Relaxed structures from a DFT study of these cases:
- W on In's site near the interface of amorphous Al2O3 on amorphous In3GaZn2O8
- W on In's site with added H near the interface of amorphous Al2O3 on amorphous In3GaZn2O8

They can include metastable forms and reference structures, such as a clean host or a free molecule. Learned potentials proposed many of the starting structures, and made any amorphous part.

A periodic cell (Al52Ga10HIn29O158WZn20, charge +3, net moment 1 μB), relaxed in r2SCAN:
271
Lattice="11 0 0 0 11 0 0 0 26.1985" pbc="T T T"
O 0.362 10.085 0.209
In 8.261 3.548 0.318
O 7.53 9.474 0.267
In 2.537 3.75 0.661
O 5.542 7.129 0.652
Zn 6.909 0.248 0.797
Zn 3.598 0.347 0.814
O 9.272 5.19 1
Ga 5.719 5.244 1.076
In 9.391 9.113 1.111
O 5.925 3.194 1.162
In 3.479 7.474 1.151
O 1.33 7.759 1.2
In 0.117 6.055 1.432
O 3.841 5.211 1.466
Zn 10.909 2.552 1.596
O 9.045 2.315 1.768
O 3.301 9.68 1.791
O 3.28 2.032 2.002
Zn 1.354 9.745 1.965
O 1.006 4.026 2.287
O 5.816 0.186 2.407
O 0.709 0.889 2.436
O 9.456 7.51 2.463
O 8.838 10.565 2.54
Zn 8.484 5.73 2.683
In 5.337 2.177 2.826
O 6.55 5.572 2.78
O 3.906 7.275 3.225
Ga 2.145 1.558 3.421
Zn 4.082 5.223 3.443
Ga 10.304 0.151 3.471
Zn 8.781 2.735 3.604
O 0.238 9.506 3.632
O 0.576 6.555 3.693
In 4.288 9.459 3.665
O 6.265 8.802 3.88
In 7.252 10.617 4.012
O 7.101 1.861 4.132
O 9.411 4.509 4.052
Ga 10.241 7.821 4.159
O 4.703 3.557 4.285
In 0.616 4.481 4.347
O 2.785 0.102 4.361
Zn 2.303 7.144 4.374
O 10.028 1.518 4.637
In 6.483 6.883 4.552
O 1.702 2.627 4.875
O 2.658 5.306 4.886
H 5.166 10.728 4.964
O 8.604 7.175 5.081
Zn 1.38 9.694 5.265
O 3.053 8.635 5.379
O 8.783 10.174 5.533
In 6.278 2.963 5.699
O 6.86 5.02 5.703
Zn 3.963 0.375 5.95
O 10.934 8.253 5.955
In 3.173 3.792 6.109
In 8.964 5.103 6.068
O 0.073 4.887 6.372
O 5.493 7.149 6.449
O 6.721 0.472 6.482
In 9.079 1.055 6.461
Zn 1.109 1.573 6.481
O 4.49 2.164 6.572
O 8.105 2.961 6.818
In 8.92 8.493 6.849
O 1.542 10.682 6.926
Zn 0.416 6.643 7.032
In 3.941 8.191 7.231
Zn 5.94 5.535 7.37
O 10.599 1.742 7.628
O 2.087 2.852 7.676
O 9.326 6.55 7.688
O 4.612 10.349 7.67
O 1.845 7.754 7.93
O 4.269 4.635 8.008
O 7.174 9.107 8.123
W 6.424 10.831 8.101
Ga 0.974 9.483 8.17
O 8.27 0.488 8.483
In 3.94 2.513 8.66
O 10.198 9.217 8.762
O 5.965 1.59 8.868
In 7.81 2.847 8.905
In 0.391 3.051 9.047
O 6.857 4.816 8.973
Zn 8.667 5.651 9.267
O 4.485 8.129 9.328
O 9.507 3.914 9.674
O 3.218 1.038 9.923
Zn 2.178 7.521 9.874
O 1.774 9.647 9.87
In 3.901 10.098 9.994
In 4.83 5.172 10.05
O 6.081 10.376 10.139
In 9.329 0.115 10.203
In 6.564 8.286 10.233
Ga 10.143 8.092 10.313
O 1.876 3.737 10.352
O 8.46 7.272 10.402
O 10.839 1.449 10.452
Zn 1.459 0.472 10.649
O 4.649 3.18 10.642
O 0.456 6.891 10.634
O 7.95 1.75 10.826
Zn 5.985 1.655 10.982
O 3.194 6.329 11.001
O 6 6.422 11.229
O 9.851 9.538 11.508
Ga 3.011 2.766 11.563
In 1.442 5.305 11.839
In 9.302 2.938 11.855
Zn 7.918 6.318 12.132
O 3.732 9.525 12.054
O 2.119 1.305 12.301
In 4.475 7.425 12.325
O 10.89 4.013 12.431
O 6.261 8.651 12.501
O 7.988 4.486 12.576
O 5.276 1.258 12.708
O 2.98 4.131 12.796
Zn 5.438 10.375 12.888
O 10.02 1.39 13.278
Ga 9.918 8.967 13.288
O 8.675 7.576 13.44
Ga 0.843 1.441 13.59
O 0.609 8.354 13.707
In 2.422 9.453 13.657
O 0.958 5.651 14.038
O 3.397 7.527 14.01
Ga 5.881 2.098 14.207
O 5.692 3.935 14.229
Al 10.977 4.229 14.163
Al 7.554 4.215 14.273
Zn 3.839 4.492 14.384
O 7.7 2.409 14.452
In 7.129 8.481 14.539
O 1.289 10.947 14.564
O 0.94 2.875 14.731
O 6.304 10.391 14.667
O 9.389 9.92 14.797
O 9.446 4.502 15.009
Al 0.75 7.085 14.951
In 9.144 1.078 15.204
O 7.29 5.719 15.329
O 3.051 9.393 15.709
O 10.197 7.258 15.839
O 5.238 1.571 15.904
O 4.041 5.781 15.907
Al 3.638 7.648 15.864
O 5.619 7.689 15.906
Al 8.971 5.967 15.953
O 1.913 6.904 16.237
Al 6.128 0.057 16.274
O 3.003 3.536 16.264
Al 9.749 8.966 16.292
Al 1.806 10.531 16.261
Al 5.772 5.857 16.368
Al 1.217 2.64 16.496
O 8.069 8.468 16.603
O 10.379 2.062 16.682
Al 2.368 5.2 16.684
O 7.81 0.398 16.771
O 2.062 1.145 16.863
Al 4.538 2.878 16.931
O 0.267 9.733 16.932
O 0.632 4.318 17.047
O 5.739 4.186 17.195
Al 9.761 3.571 17.405
O 5.486 9.857 17.393
O 8.886 5.163 17.53
Al 6.53 8.289 17.477
O 8.03 2.885 17.836
O 3.854 7.78 17.846
O 6.609 6.424 17.952
Al 7.254 4.463 18.107
O 2.573 10.267 18.225
Al 7.902 1.222 18.335
O 4.2 2.048 18.426
O 2.526 5.313 18.443
Al 4.082 9.43 18.356
Al 2.544 1.15 18.691
Al 0.815 9.642 18.668
O 1.402 2.562 18.791
Al 2.694 6.985 18.9
Al 1.089 4.359 19.063
O 1.292 8 19.137
O 6.457 0.621 19.178
O 10.181 3.501 19.203
O 6.813 8.571 19.243
O 10.126 9.104 19.274
O 9.306 0.887 19.372
Al 10.867 1.85 19.547
O 0.033 5.742 19.53
O 0.759 0.203 19.588
Al 7.192 6.839 19.682
Al 10.635 7.444 19.823
Al 5.061 1.589 19.935
O 7.479 4.775 19.867
Al 9.396 5.03 19.99
O 8.917 6.825 20.053
O 4.513 9.408 20.155
Al 6.368 10.025 20.294
Al 9.459 10.364 20.282
O 3.343 0.936 20.383
O 3.422 6.824 20.498
O 5.867 2.896 20.94
O 1.825 4.274 20.858
O 5.911 6.437 20.874
O 7.952 10.219 21.099
O 0.399 1.912 21.297
Al 6.088 4.691 21.312
Al 4.791 7.803 21.299
O 5.546 0.419 21.404
Al 0.925 0.205 21.482
Al 2.916 5.495 21.51
Al 3.798 10.575 21.478
O 0.136 7.466 21.616
O 2.095 9.87 21.571
O 9.74 4.622 21.694
O 10.411 10.363 21.755
O 6.116 8.82 21.991
Al 1.372 3.09 22.088
O 4.293 4.614 22.193
Al 6.405 1.761 22.273
Al 1.738 8.277 22.444
Al 0.012 5.679 22.562
O 1.741 6.371 22.579
O 3.587 8.204 22.631
O 8.096 2.191 22.711
Al 7.533 9.541 22.673
O 7.128 4.821 22.828
Al 8.688 3.923 22.948
O 2.748 2.406 23.006
O 0.679 4.093 23.326
O 3.944 10.906 23.314
O 0.98 0.419 23.47
Al 4.089 3.446 23.53
O 8.97 8.894 23.483
Al 10.44 10.015 23.473
O 7.007 0.008 23.653
O 5.539 2.426 23.685
Al 2.622 0.871 23.918
O 9.929 5.994 23.866
O 0.732 8.807 23.877
O 4.961 6.369 24.118
Al 8.341 1.253 24.247
Al 6.531 5.74 24.255
Al 4.119 7.846 24.261
Al 5.355 10.745 24.384
Al 9.221 7.411 24.484
O 9.78 0.299 24.601
O 9.3 3.483 24.576
O 7.518 7.106 24.863
O 5.331 9.051 24.861
Al 0.016 3.943 24.952
O 3.961 3.405 25.312
Al 0.486 0.657 25.409
O 2.77 7.996 25.366
O 2.314 0.707 25.606
Al 5.631 2.588 25.604
O 6.563 4.583 25.592
O 7.409 1.781 25.657
Al 0.993 8.422 25.661
O 5.135 0.759 25.823
O 0.358 2.396 25.858
O 10.232 7.812 25.86
Al 6.514 8.19 25.876
O 1.026 4.992 25.967

A periodic cell (Al52Ga10HIn29O158WZn20, charge +1, net moment 1 μB), relaxed in r2SCAN:
271
Lattice="11 0 0 0 11 0 0 0 26.1985" pbc="T T T"
O 0.38 10.128 0.193
In 8.248 3.555 0.312
O 7.536 9.469 0.252
In 2.515 3.756 0.611
O 5.556 7.132 0.613
Zn 6.911 0.24 0.785
Zn 3.591 0.372 0.808
O 9.295 5.194 0.959
O 5.941 3.201 1.149
Ga 5.715 5.251 1.05
In 3.5 7.498 1.129
In 9.403 9.142 1.093
O 1.354 7.796 1.191
O 3.839 5.216 1.434
In 0.131 6.094 1.424
Zn 10.901 2.595 1.568
O 9.039 2.337 1.768
O 3.311 9.707 1.785
O 3.285 2.054 1.992
Zn 1.361 9.772 1.952
O 1.015 4.044 2.278
O 5.824 0.201 2.399
O 0.705 0.923 2.418
O 9.457 7.525 2.442
O 8.835 10.588 2.518
Zn 8.495 5.741 2.646
O 6.564 5.582 2.743
In 5.339 2.192 2.816
O 3.915 7.282 3.202
Ga 10.303 0.179 3.449
Ga 2.142 1.586 3.407
Zn 4.063 5.222 3.413
Zn 8.773 2.753 3.604
O 0.23 9.53 3.612
O 0.575 6.576 3.67
In 4.288 9.474 3.659
O 6.269 8.811 3.848
O 9.408 4.53 4.029
In 7.25 10.63 4.003
O 7.096 1.874 4.129
Ga 10.235 7.836 4.143
O 2.769 0.119 4.343
O 4.701 3.572 4.269
In 0.613 4.497 4.33
Zn 2.306 7.157 4.355
In 6.477 6.888 4.524
O 10.022 1.533 4.628
O 1.7 2.645 4.868
O 2.651 5.318 4.863
H 5.151 10.731 4.956
O 8.599 7.189 5.062
Zn 1.371 9.703 5.254
O 3.048 8.648 5.359
O 8.776 10.186 5.516
In 6.266 2.97 5.703
O 6.852 5.031 5.684
Zn 3.942 0.382 5.939
O 10.929 8.265 5.934
In 3.169 3.818 6.109
In 8.956 5.109 6.054
O 0.067 4.903 6.349
O 5.489 7.167 6.424
O 6.707 0.485 6.471
In 9.072 1.065 6.454
Zn 1.114 1.583 6.47
O 4.469 2.167 6.556
O 8.11 2.979 6.802
In 8.913 8.503 6.834
O 1.55 10.687 6.918
Zn 0.403 6.654 7.03
In 3.931 8.194 7.225
Zn 5.939 5.557 7.356
O 10.605 1.731 7.618
O 2.078 2.866 7.671
O 9.323 6.56 7.673
O 4.601 10.363 7.658
O 1.831 7.761 7.923
O 4.27 4.636 7.987
O 7.173 9.127 8.102
W 6.406 10.839 8.09
Ga 0.971 9.495 8.169
O 8.259 0.52 8.467
In 3.932 2.52 8.655
O 10.192 9.224 8.761
O 5.951 1.604 8.855
In 7.801 2.85 8.895
In 0.383 3.046 9.044
O 6.856 4.828 8.961
Zn 8.668 5.657 9.256
O 4.469 8.14 9.332
O 9.504 3.915 9.666
O 3.199 1.057 9.94
Zn 2.193 7.516 9.865
O 1.765 9.656 9.871
In 4.847 5.177 10.041
In 3.89 10.11 10.007
O 6.071 10.39 10.126
In 9.302 0.095 10.193
In 6.566 8.289 10.233
Ga 10.155 8.091 10.316
O 1.875 3.724 10.351
O 8.473 7.266 10.406
O 10.807 1.448 10.453
O 4.649 3.184 10.643
O 0.472 6.888 10.633
Zn 1.428 0.467 10.66
O 7.938 1.744 10.828
Zn 5.981 1.67 10.987
O 3.201 6.319 11.004
O 6.009 6.419 11.25
O 9.873 9.532 11.52
Ga 3.007 2.744 11.555
In 9.311 2.92 11.84
In 1.448 5.293 11.832
Zn 7.916 6.3 12.127
O 3.724 9.528 12.07
O 2.101 1.289 12.31
In 4.474 7.427 12.326
O 10.898 3.992 12.425
O 6.259 8.663 12.51
O 7.984 4.462 12.569
O 5.269 1.26 12.72
O 2.968 4.101 12.804
Zn 5.433 10.378 12.898
O 10.015 1.386 13.302
Ga 9.912 8.952 13.296
O 8.666 7.562 13.446
Ga 0.839 1.425 13.611
O 0.604 8.345 13.727
In 2.417 9.442 13.676
O 0.951 5.64 14.03
O 3.4 7.515 14.019
Ga 5.87 2.087 14.229
O 5.687 3.923 14.232
Al 10.977 4.213 14.156
Al 7.554 4.199 14.267
Zn 3.834 4.483 14.384
O 7.688 2.395 14.481
In 7.117 8.47 14.543
O 1.293 10.938 14.594
O 0.938 2.865 14.743
O 6.297 10.387 14.682
O 9.389 9.906 14.81
O 9.438 4.499 14.974
Al 0.741 7.065 14.956
In 9.137 1.065 15.223
O 7.279 5.699 15.328
O 3.043 9.371 15.727
O 10.187 7.236 15.84
O 5.225 1.556 15.928
O 4.035 5.757 15.915
Al 8.965 5.941 15.944
Al 3.629 7.625 15.877
O 5.611 7.668 15.914
O 1.907 6.881 16.234
Al 6.121 0.042 16.293
O 2.995 3.516 16.289
Al 9.745 8.944 16.304
Al 1.803 10.51 16.295
Al 5.767 5.832 16.376
Al 1.212 2.632 16.512
O 8.059 8.456 16.605
O 10.373 2.056 16.696
Al 2.357 5.184 16.704
O 7.803 0.38 16.789
O 2.036 1.132 16.897
Al 4.52 2.854 16.967
O 0.258 9.707 16.952
O 0.626 4.306 17.05
O 5.73 4.16 17.211
Al 9.762 3.555 17.441
O 5.472 9.832 17.395
O 8.869 5.13 17.511
Al 6.523 8.268 17.48
O 8.025 2.858 17.854
O 3.845 7.747 17.864
O 6.605 6.402 17.952
Al 7.251 4.435 18.118
O 2.567 10.242 18.225
Al 7.893 1.199 18.358
Al 4.072 9.4 18.365
O 4.181 2.015 18.458
O 2.53 5.301 18.456
Al 2.511 1.121 18.732
Al 0.808 9.614 18.696
O 1.404 2.574 18.823
Al 2.694 6.963 18.952
Al 1.095 4.374 19.107
O 6.445 0.588 19.188
O 10.166 3.491 19.232
O 1.305 7.991 19.171
O 6.808 8.552 19.24
O 10.137 9.097 19.316
O 9.308 0.876 19.383
O 0.013 5.745 19.486
O 0.773 0.212 19.58
Al 10.864 1.85 19.565
Al 7.19 6.822 19.682
O 7.478 4.743 19.873
Al 10.644 7.439 19.937
Al 5.039 1.534 19.966
Al 9.407 5.047 20.011
O 8.897 6.816 20.047
O 4.512 9.369 20.153
Al 6.361 9.99 20.311
Al 9.459 10.358 20.302
O 3.329 0.872 20.414
O 3.417 6.799 20.548
O 5.872 2.844 20.945
O 1.827 4.318 20.9
O 5.908 6.406 20.859
O 7.948 10.215 21.102
O 0.412 1.916 21.302
Al 6.088 4.655 21.301
Al 4.807 7.777 21.305
O 5.533 0.365 21.417
Al 0.928 0.205 21.493
Al 3.757 10.471 21.517
Al 2.929 5.51 21.634
O 2.038 9.831 21.566
O 9.76 4.683 21.719
O 0.129 7.429 21.65
O 10.386 10.427 21.781
O 6.158 8.782 21.975
Al 1.368 3.104 22.099
O 4.343 4.583 22.194
Al 6.423 1.701 22.272
Al 1.68 8.166 22.41
Al 0.132 5.77 22.57
O 3.616 8.314 22.587
O 8.114 2.182 22.667
Al 7.552 9.533 22.68
O 7.142 4.809 22.81
O 1.912 6.333 22.806
Al 8.702 3.91 22.902
O 2.76 2.407 22.989
O 0.669 4.079 23.325
O 3.934 10.911 23.338
O 0.99 0.429 23.484
Al 4.113 3.417 23.512
O 8.983 8.885 23.506
Al 10.454 10.013 23.481
O 7.02 0.03 23.63
O 5.556 2.389 23.682
Al 2.623 0.892 23.924
O 0.737 8.807 23.883
O 10.08 5.941 23.988
O 5.002 6.436 24.047
Al 8.378 1.312 24.238
Al 6.541 5.743 24.22
Al 4.117 7.89 24.213
Al 5.369 10.766 24.374
O 9.255 3.465 24.549
Al 9.284 7.384 24.484
O 9.787 0.319 24.602
O 7.567 7.077 24.846
O 5.37 9.065 24.824
Al 10.947 4.105 24.918
O 3.978 3.407 25.293
Al 0.477 0.727 25.397
O 2.811 8.066 25.367
O 2.307 0.801 25.618
Al 5.64 2.586 25.594
O 6.545 4.588 25.563
Al 1.02 8.457 25.649
O 7.413 1.781 25.651
O 5.141 0.76 25.827
O 0.328 2.481 25.834
Al 6.54 8.18 25.83
O 10.255 7.834 25.877
O 1.041 5.05 25.972

A periodic cell (Al52Ga10HIn29O158WZn20, charge +2), relaxed in r2SCAN:
271
Lattice="11 0 0 0 11 0 0 0 26.1985" pbc="T T T"
O 0.395 10.15 0.204
In 8.312 3.512 0.308
O 7.545 9.449 0.287
In 2.539 3.759 0.585
O 5.598 7.131 0.645
Zn 6.87 0.207 0.768
Zn 3.563 0.39 0.767
O 9.338 5.182 0.932
Ga 5.741 5.23 1.038
In 3.536 7.491 1.12
In 9.442 9.181 1.073
O 5.979 3.172 1.17
O 1.389 7.808 1.207
O 3.861 5.227 1.429
In 0.167 6.097 1.403
Zn 10.991 2.566 1.593
O 9.121 2.319 1.789
O 3.317 9.726 1.758
O 3.324 2.076 1.941
Zn 1.369 9.781 1.949
O 1.046 4.065 2.287
O 9.446 7.552 2.427
O 5.873 0.126 2.467
O 0.85 0.901 2.518
Zn 8.528 5.742 2.591
O 8.923 10.583 2.568
O 6.602 5.588 2.725
In 5.349 2.135 2.818
O 4.026 7.302 3.224
Ga 2.318 1.602 3.449
Zn 4.051 5.179 3.392
Ga 10.384 0.21 3.491
Zn 8.784 2.773 3.596
In 4.295 9.533 3.605
O 0.588 6.595 3.657
O 0.287 9.539 3.655
O 9.384 4.562 4.024
In 7.34 10.661 4.021
Ga 10.216 7.827 4.115
O 7.125 1.882 4.172
O 4.677 3.538 4.233
O 3.417 0.365 4.346
In 0.604 4.515 4.317
Zn 2.346 7.176 4.292
O 6.155 8.977 4.29
In 6.458 6.928 4.407
O 10.086 1.589 4.653
O 1.729 2.64 4.872
O 2.667 5.349 4.855
O 8.539 7.243 5.037
O 3.036 8.705 5.335
Zn 1.257 9.544 5.359
O 8.807 10.261 5.559
In 6.187 3.007 5.678
O 6.747 5.118 5.679
O 10.871 8.226 5.923
In 8.899 5.175 6.019
In 3.113 3.864 6.146
O 6.402 0.276 6.306
Zn 3.615 0.45 6.269
O 0.023 4.906 6.33
In 9.043 1.152 6.43
Zn 0.974 1.679 6.435
O 4.412 2.245 6.627
O 5.548 7.323 6.616
O 8.019 2.996 6.805
In 8.901 8.558 6.843
O 1.584 10.746 6.854
H 6.173 7.971 7.041
Zn 0.346 6.64 7.077
In 3.768 8.27 7.286
Zn 5.889 5.505 7.385
O 10.555 1.654 7.704
O 1.998 2.89 7.674
O 9.283 6.593 7.652
O 4.434 10.364 7.739
O 1.73 7.832 7.934
O 4.192 4.742 8.023
O 7.024 9.042 8.009
W 6.359 10.865 8.027
Ga 0.941 9.603 8.201
O 8.166 0.397 8.336
In 3.857 2.607 8.707
O 5.929 1.595 8.768
O 10.153 9.299 8.76
In 7.736 2.945 8.904
O 6.824 4.89 8.991
In 0.355 3.07 9.084
Zn 8.671 5.703 9.263
O 4.36 8.133 9.366
O 9.483 3.952 9.642
Zn 2.192 7.555 9.893
O 1.729 9.733 9.879
O 3.187 1.12 10.001
In 3.863 10.152 10.026
O 6.025 10.382 10.048
In 9.313 0.101 10.088
In 4.808 5.224 10.099
O 1.92 3.71 10.343
Ga 10.15 8.121 10.338
In 6.545 8.315 10.264
O 8.463 7.304 10.401
O 10.768 1.482 10.48
O 4.689 3.205 10.637
O 0.464 6.903 10.602
Zn 1.396 0.51 10.717
O 7.929 1.74 10.722
Zn 5.984 1.672 10.978
O 3.177 6.34 11.052
O 5.999 6.455 11.28
O 9.876 9.575 11.508
Ga 3.037 2.716 11.582
In 9.291 2.889 11.846
In 1.453 5.283 11.833
Zn 7.918 6.303 12.128
O 3.694 9.559 12.082
O 2.09 1.29 12.353
O 10.889 3.985 12.394
In 4.463 7.466 12.356
O 7.965 4.451 12.535
O 6.24 8.719 12.498
O 5.248 1.29 12.705
O 2.982 4.091 12.803
Zn 5.389 10.409 12.929
O 9.995 1.398 13.311
Ga 9.898 8.983 13.286
O 8.646 7.594 13.419
Ga 0.817 1.435 13.64
O 0.587 8.358 13.711
In 2.389 9.464 13.691
O 0.936 5.651 14
O 3.373 7.537 14.029
Al 10.96 4.223 14.128
Ga 5.855 2.108 14.228
O 5.679 3.942 14.219
Al 7.546 4.212 14.248
Zn 3.824 4.492 14.395
O 7.676 2.404 14.456
In 7.116 8.498 14.545
O 1.254 10.945 14.617
O 0.924 2.89 14.743
O 6.278 10.409 14.686
O 9.371 9.919 14.808
O 9.418 4.519 14.929
Al 0.73 7.073 14.936
In 9.114 1.078 15.233
O 7.269 5.716 15.31
O 3.032 9.391 15.733
O 10.173 7.244 15.818
O 5.21 1.574 15.922
O 4.028 5.774 15.915
Al 8.956 5.944 15.927
Al 3.616 7.64 15.883
O 5.605 7.686 15.909
O 1.889 6.887 16.222
Al 6.102 0.06 16.299
O 2.986 3.532 16.284
Al 9.74 8.949 16.298
Al 1.789 10.522 16.311
Al 5.763 5.848 16.368
Al 1.199 2.648 16.511
O 8.052 8.474 16.602
O 10.361 2.069 16.694
Al 2.346 5.197 16.705
O 7.785 0.396 16.791
O 2.026 1.149 16.899
Al 4.512 2.872 16.966
O 0.247 9.71 16.959
O 0.616 4.314 17.063
O 5.728 4.174 17.202
O 5.463 9.845 17.399
Al 9.756 3.56 17.46
O 8.862 5.131 17.49
Al 6.518 8.281 17.479
O 8.017 2.865 17.863
O 6.605 6.413 17.948
O 3.833 7.76 17.86
Al 7.248 4.447 18.113
O 2.557 10.254 18.226
Al 7.888 1.207 18.364
Al 4.063 9.411 18.366
O 4.178 2.027 18.456
O 2.526 5.311 18.456
Al 2.507 1.134 18.73
Al 0.799 9.616 18.701
O 1.396 2.58 18.833
Al 2.691 6.97 18.954
Al 1.095 4.381 19.11
O 6.442 0.593 19.195
O 10.157 3.497 19.247
O 1.304 7.997 19.181
O 6.808 8.561 19.24
O 10.133 9.096 19.323
O 9.303 0.881 19.387
O 0.011 5.747 19.504
O 0.765 0.213 19.587
Al 10.86 1.856 19.575
Al 7.194 6.831 19.679
O 7.48 4.751 19.871
Al 10.644 7.443 19.949
Al 5.036 1.542 19.96
Al 9.406 5.052 20.033
O 8.897 6.821 20.062
O 4.512 9.376 20.155
Al 6.364 9.996 20.313
Al 9.459 10.361 20.303
O 3.332 0.879 20.411
O 3.424 6.801 20.544
O 5.873 2.853 20.939
O 1.838 4.321 20.899
O 5.914 6.412 20.86
O 7.951 10.214 21.108
O 0.414 1.918 21.31
Al 6.096 4.664 21.296
Al 4.81 7.783 21.292
O 5.536 0.371 21.426
Al 0.928 0.203 21.488
Al 3.764 10.481 21.513
Al 2.943 5.51 21.631
O 2.049 9.837 21.577
O 9.759 4.688 21.743
O 0.136 7.43 21.663
O 10.388 10.422 21.783
O 6.159 8.779 21.976
Al 1.384 3.103 22.095
O 4.359 4.591 22.202
Al 6.421 1.716 22.256
Al 1.696 8.163 22.411
Al 0.156 5.766 22.57
O 3.63 8.298 22.591
O 8.117 2.152 22.68
Al 7.566 9.505 22.675
O 7.148 4.79 22.811
O 1.93 6.333 22.805
Al 8.703 3.878 22.901
O 2.781 2.405 22.98
O 0.694 4.076 23.325
O 3.939 10.9 23.345
O 0.987 0.438 23.482
Al 4.133 3.414 23.511
O 8.999 8.862 23.509
Al 10.465 9.998 23.476
O 5.571 2.373 23.687
O 7.034 10.984 23.652
Al 2.626 0.892 23.905
O 0.76 8.813 23.891
O 10.158 5.943 24.029
O 5.027 6.42 24.101
Al 8.352 1.236 24.23
Al 6.567 5.718 24.23
Al 4.136 7.874 24.212
Al 5.374 10.747 24.371
Al 9.319 7.371 24.496
O 9.789 0.296 24.605
O 9.267 3.504 24.55
O 5.386 9.05 24.834
Al 10.949 4.163 24.906
O 7.601 7.052 24.856
O 4.013 3.408 25.294
Al 0.471 0.751 25.37
O 2.834 8.064 25.373
O 2.303 0.829 25.597
Al 5.673 2.59 25.598
O 6.574 4.555 25.574
Al 1.05 8.464 25.65
O 7.436 1.756 25.66
O 5.162 0.743 25.84
O 0.319 2.496 25.844
Al 6.566 8.16 25.823
O 10.289 7.84 25.889
O 1.084 5.061 25.967
